Relaxed structures: Ta2Te2Se

Sheets with different numbers of layers were taken from layered Ta2Te2Se, stacked as in the bulk. Each sheet stands free in vacuum, and its atoms and in-plane lattice relaxed.

Ta2Te2Se (C2/m), relaxed in r2SCAN+D3(BJ):
{"group": "C2/m", "cell": {"a": 13.949, "b": 3.471, "c": 11.957, "beta": 121.43}, "sites": [["Se", "4i", 0.2004, 0.5, 0.7155], ["Ta", "4i", 0.0825, 0, 0.1447], ["Ta", "4i", 0.2304, 0.5, 0.3859], ["Te", "4i", 0.065, 0, 0.3651], ["Te", "4i", 0.1098, 0.5, 0.9712]]}

Ta2Te2Se (C2/m), relaxed in rVV10:
{"group": "C2/m", "cell": {"a": 14.122, "b": 3.511, "c": 12.078, "beta": 121.29}, "sites": [["Se", "4i", 0.1998, 0.5, 0.7154], ["Ta", "4i", 0.0823, 0, 0.1452], ["Ta", "4i", 0.2285, 0.5, 0.3857], ["Te", "4i", 0.0625, 0, 0.3664], ["Te", "4i", 0.1107, 0.5, 0.9709]]}

A sheet of Ta2Te2Se (C2/m), 1 layer, relaxed in r2SCAN+D3(BJ):
10
Lattice="10.3846 0.0036 0 -0.5795 3.4168 0 0 0 17.4455" pbc="T T F"
Se 3.046 0.517 6.56
Te 9.94 1.686 6.994
Te 6.235 2.815 7.019
Ta 3.622 2.372 8.273
Ta 1.491 0.253 8.595
Ta 8.314 3.168 8.851
Ta 6.184 1.049 9.172
Te 3.57 0.605 10.426
Te -0.135 1.735 10.451
Se 6.759 2.904 10.886

A sheet of Ta2Te2Se (C2/m), 1 layer, relaxed in rVV10:
10
Lattice="10.4847 0.0196 0 -0.5798 3.4187 0 0 0 17.4455" pbc="T T F"
Se 3.08 0.522 6.509
Te 10.048 1.704 6.949
Te 6.297 2.826 6.948
Ta 3.666 2.38 8.278
Ta 1.508 0.256 8.597
Ta 8.397 3.183 8.849
Ta 6.238 1.058 9.167
Te 3.608 0.612 10.497
Te -0.143 1.734 10.496
Se 6.825 2.916 10.937

A sheet of Ta2Te2Se (C2/m), 2 layers, relaxed in r2SCAN+D3(BJ):
20
Lattice="10.3767 -0.0001 0 -0.5802 3.4213 0 0 0 24.4828" pbc="T T F"
Se 2.972 0.504 6.574
Te 9.874 1.675 7.038
Te 6.197 2.811 7.113
Ta 3.577 2.367 8.257
Ta 1.434 0.243 8.639
Ta 8.281 3.164 8.919
Ta 6.116 1.037 9.264
Te 3.531 0.599 10.416
Te -0.169 1.731 10.5
Se 6.709 2.898 10.947
Se 2.266 2.144 13.536
Te 9.143 3.31 13.983
Te 6.024 1.022 14.066
Ta 3.438 0.583 15.219
Ta 0.694 1.877 15.563
Ta 8.121 1.377 15.844
Ta 5.397 2.675 16.226
Te 2.777 2.231 17.37
Te 9.477 3.367 17.445
Se 6.583 1.116 17.909

A sheet of Ta2Te2Se (C2/m), 2 layers, relaxed in rVV10:
20
Lattice="10.4918 0.0021 0 -0.586 3.4551 0 0 0 24.4828" pbc="T T F"
Se 3.022 0.512 6.495
Te 9.998 1.696 6.965
Te 6.275 2.841 7.014
Ta 3.629 2.393 8.226
Ta 1.463 0.248 8.6
Ta 8.38 3.198 8.877
Ta 6.192 1.05 9.21
Te 3.583 0.608 10.433
Te -0.165 1.749 10.494
Se 6.783 2.928 10.944
Se 2.292 2.166 13.538
Te 6.078 1.031 14.05
Te 9.239 3.344 13.988
Ta 3.469 0.588 15.272
Ta 0.695 1.895 15.606
Ta 8.198 1.39 15.883
Ta 5.446 2.701 16.257
Te 2.8 2.252 17.469
Te 9.568 3.4 17.517
Se 6.639 1.126 17.987
